Relaxed structures from a DFT study of HF adsorbed on Ru(0001) precovered with 11.8 O per nm²

They can include metastable forms and reference structures, such as a clean host or a free molecule. Learned potentials proposed many of the starting structures, and made any amorphous part.

A slab (FHO12Ru64), relaxed in rev-vdW-DF2 with the first 32 atoms held:
78
Lattice="10.8425 0 0 -5.4212 9.3898 0 0 0 22.5" pbc="T T F"
Ru 0 1.565 6
Ru 2.711 1.565 6
Ru 5.421 1.565 6
Ru 8.132 1.565 6
Ru -1.355 3.912 6
Ru 1.355 3.912 6
Ru 4.066 3.912 6
Ru 6.777 3.912 6
Ru -2.711 6.26 6
Ru 0 6.26 6
Ru 2.711 6.26 6
Ru 5.421 6.26 6
Ru -4.066 8.607 6
Ru -1.355 8.607 6
Ru 1.355 8.607 6
Ru 4.066 8.607 6
Ru 1.355 0.783 8.138
Ru 4.066 0.783 8.138
Ru 6.777 0.783 8.138
Ru 9.487 0.783 8.138
Ru 0 3.13 8.138
Ru 2.711 3.13 8.138
Ru 5.421 3.13 8.138
Ru 8.132 3.13 8.138
Ru -1.355 5.477 8.138
Ru 1.355 5.477 8.138
Ru 4.066 5.477 8.138
Ru 6.777 5.477 8.138
Ru -2.711 7.825 8.138
Ru 0 7.825 8.138
Ru 2.711 7.825 8.138
Ru 5.421 7.825 8.138
Ru -0.009 1.584 10.259
Ru 2.705 1.568 10.314
Ru 5.412 1.584 10.259
Ru 8.127 1.569 10.312
Ru -1.342 3.904 10.257
Ru 1.335 3.91 10.258
Ru 4.08 3.904 10.255
Ru 6.756 3.91 10.258
Ru -2.719 6.279 10.258
Ru -0.006 6.263 10.312
Ru 2.703 6.279 10.258
Ru 5.414 6.264 10.313
Ru -4.052 8.6 10.256
Ru -1.376 8.605 10.258
Ru 1.37 8.598 10.254
Ru 4.045 8.605 10.259
Ru 1.374 0.791 12.427
Ru 4.047 0.798 12.435
Ru 6.795 0.792 12.418
Ru 9.465 0.796 12.433
Ru 2.713 3.11 12.427
Ru 8.135 3.109 12.428
Ru -1.337 5.487 12.426
Ru 1.335 5.49 12.43
Ru 4.084 5.486 12.426
Ru 6.756 5.493 12.429
Ru -0.001 7.805 12.422
Ru 5.423 7.806 12.427
Ru -0.003 3.133 12.462
Ru 5.418 3.132 12.462
Ru -2.714 7.828 12.461
Ru 2.707 7.827 12.46
O 0.003 1.556 13.657
O 5.431 1.559 13.677
O -1.362 3.919 13.662
O 1.366 3.916 13.658
O 4.06 3.918 13.665
O 6.783 3.922 13.655
O -2.708 6.252 13.657
O 2.714 6.251 13.657
O -4.074 8.613 13.665
O -1.346 8.613 13.657
O 1.344 8.612 13.656
O 4.076 8.61 13.656
H 6.647 1.613 15.344
F 7.561 1.611 15.567

A slab (FHO12Ru64), relaxed in rev-vdW-DF2 with the first 32 atoms held:
78
Lattice="10.8425 0 0 -5.4212 9.3898 0 0 0 22.5" pbc="T T F"
Ru 0 1.565 6
Ru 2.711 1.565 6
Ru 5.421 1.565 6
Ru 8.132 1.565 6
Ru -1.355 3.912 6
Ru 1.355 3.912 6
Ru 4.066 3.912 6
Ru 6.777 3.912 6
Ru -2.711 6.26 6
Ru 0 6.26 6
Ru 2.711 6.26 6
Ru 5.421 6.26 6
Ru -4.066 8.607 6
Ru -1.355 8.607 6
Ru 1.355 8.607 6
Ru 4.066 8.607 6
Ru 1.355 0.783 8.138
Ru 4.066 0.783 8.138
Ru 6.777 0.783 8.138
Ru 9.487 0.783 8.138
Ru 0 3.13 8.138
Ru 2.711 3.13 8.138
Ru 5.421 3.13 8.138
Ru 8.132 3.13 8.138
Ru -1.355 5.477 8.138
Ru 1.355 5.477 8.138
Ru 4.066 5.477 8.138
Ru 6.777 5.477 8.138
Ru -2.711 7.825 8.138
Ru 0 7.825 8.138
Ru 2.711 7.825 8.138
Ru 5.421 7.825 8.138
Ru -0.019 1.557 10.25
Ru -2.717 6.251 10.243
Ru 4.056 8.63 10.249
Ru 2.719 1.564 10.276
Ru 5.409 1.555 10.254
Ru 8.143 1.558 10.251
Ru -1.356 3.921 10.285
Ru 1.355 3.923 10.266
Ru 4.053 3.923 10.258
Ru 6.766 3.929 10.291
Ru 0.006 6.255 10.254
Ru 2.703 6.256 10.272
Ru 5.42 6.256 10.257
Ru -4.071 8.611 10.319
Ru -1.361 8.615 10.254
Ru 1.353 8.617 10.316
Ru 1.356 0.755 12.422
Ru 6.782 0.791 12.407
Ru -0.009 3.153 12.409
Ru 5.428 3.167 12.408
Ru 8.125 3.185 12.366
Ru -1.383 5.43 12.433
Ru 6.808 5.445 12.414
Ru -2.727 7.833 12.437
Ru 0.014 7.838 12.432
Ru 2.692 7.852 12.427
Ru 5.434 7.857 12.418
Ru 4.063 0.748 12.465
Ru 9.481 0.787 12.458
Ru 2.721 3.139 12.519
Ru 1.327 5.494 12.469
Ru 4.087 5.465 12.483
O 0.002 1.58 13.64
O 5.47 1.577 13.634
O 8.108 1.679 13.629
O 5.497 6.285 13.643
O 2.685 1.5 13.676
O 1.287 3.928 13.686
O 4.145 3.915 13.738
O -2.725 6.216 13.666
O -0.038 6.266 13.661
O 2.687 6.315 13.663
O -1.347 8.579 13.682
O 4.057 8.61 13.673
H 5.348 3.95 15.365
F 6.251 3.96 15.626

A slab (FHO12Ru64), relaxed in rev-vdW-DF2 with the first 32 atoms held:
78
Lattice="10.8425 0 0 -5.4212 9.3898 0 0 0 22.5" pbc="T T F"
Ru 0 1.565 6
Ru 2.711 1.565 6
Ru 5.421 1.565 6
Ru 8.132 1.565 6
Ru -1.355 3.912 6
Ru 1.355 3.912 6
Ru 4.066 3.912 6
Ru 6.777 3.912 6
Ru -2.711 6.26 6
Ru 0 6.26 6
Ru 2.711 6.26 6
Ru 5.421 6.26 6
Ru -4.066 8.607 6
Ru -1.355 8.607 6
Ru 1.355 8.607 6
Ru 4.066 8.607 6
Ru 1.355 0.783 8.138
Ru 4.066 0.783 8.138
Ru 6.777 0.783 8.138
Ru 9.487 0.783 8.138
Ru 0 3.13 8.138
Ru 2.711 3.13 8.138
Ru 5.421 3.13 8.138
Ru 8.132 3.13 8.138
Ru -1.355 5.477 8.138
Ru 1.355 5.477 8.138
Ru 4.066 5.477 8.138
Ru 6.777 5.477 8.138
Ru -2.711 7.825 8.138
Ru 0 7.825 8.138
Ru 2.711 7.825 8.138
Ru 5.421 7.825 8.138
Ru -1.368 3.918 10.24
Ru 4.078 8.598 10.247
Ru -0.004 1.57 10.319
Ru 2.707 1.576 10.274
Ru 5.419 1.559 10.258
Ru 8.122 1.569 10.252
Ru 1.359 3.909 10.253
Ru 4.049 3.916 10.255
Ru 6.777 3.909 10.292
Ru -2.714 6.263 10.288
Ru -0.006 6.275 10.252
Ru 2.711 6.262 10.313
Ru 5.418 6.277 10.259
Ru -4.089 8.607 10.25
Ru -1.343 8.606 10.266
Ru 1.338 8.611 10.272
Ru 1.331 0.798 12.422
Ru 9.518 0.781 12.417
Ru -0.005 3.111 12.444
Ru 5.455 3.121 12.42
Ru 8.123 3.174 12.399
Ru 6.824 5.441 12.39
Ru -1.411 5.472 12.419
Ru 1.375 5.481 12.428
Ru 4.063 5.475 12.402
Ru -2.697 7.809 12.407
Ru 2.724 7.801 12.424
Ru 4.077 0.782 12.512
Ru 6.772 0.809 12.485
Ru 2.679 3.149 12.471
Ru -0.003 7.797 12.467
Ru 5.413 7.835 12.455
O 8.185 1.628 13.64
O 4.099 3.951 13.644
O -0.019 6.22 13.647
O 5.484 6.195 13.608
O -4.052 8.601 13.639
O 2.644 1.573 13.675
O 5.454 1.63 13.721
O -1.408 3.923 13.688
O 1.333 3.933 13.687
O -1.379 8.538 13.688
O 1.389 8.557 13.662
O 4.057 8.602 13.68
H -2.445 4.54 15.143
F 7.605 5.019 15.329
